Relaxed structures: Fm-3m Ni(100) on P4/mmm FeNi(001)

1 cell of Ni(100) on 1 of FeNi(001), with [01-1] along [100]; the film is strained by +1.8% and +1.8% in the plane and −2.0% along its normal. The learned potential PET-MAD placed the film on the substrate, for up to three pairs of terminations. DFT then relaxed up to 6 Å on each side of the interface, with the rest of the substrate held and the rest of the film rigid, and the same atoms of each slab alone.

The interface (4 Fe and 11 Ni atoms), relaxed in r2SCAN+rVV10:
15
Lattice="2.4979 0 0 0 2.4979 0 0 0 38.4" pbc="T T F"
Ni 0 0 7.069
Fe 1.249 1.249 8.837
Ni 0 0 10.605
Fe 1.249 1.249 12.373
Ni 0 0 14.14
Fe 1.25 1.251 15.892
Ni 0.003 0.004 17.651
Fe 1.253 1.254 19.399
Ni 0.005 0.007 21.164
Ni 1.255 1.257 22.872
Ni 0.006 0.008 24.555
Ni 1.256 1.258 26.248
Ni 0.007 0.009 27.947
Ni 1.256 1.258 29.647
Ni 0.007 0.009 31.346

The slab of P4/mmm FeNi(001) alone (4 Fe and 4 Ni atoms), relaxed in r2SCAN+rVV10:
8
Lattice="2.4979 0 0 0 2.4979 0 0 0 25.6" pbc="T T F"
Ni 0 0 6.613
Fe 1.249 1.249 8.38
Ni 0 0 10.148
Fe 1.249 1.249 11.916
Ni 0 0 13.684
Fe 1.249 1.249 15.437
Ni 0 0 17.222
Fe 1.249 1.249 18.96

The strained slab of Fm-3m Ni(100) alone (7 Ni atoms), relaxed in r2SCAN+rVV10:
7
Lattice="2.4979 0 0 0 2.4979 0 0 0 24" pbc="T T F"
Ni 0.002 0.002 6.968
Ni 1.25 1.251 8.597
Ni 0.001 0.002 10.309
Ni 1.25 1.251 12
Ni 0.001 0.002 13.699
Ni 1.25 1.251 15.399
Ni 0.001 0.002 17.099
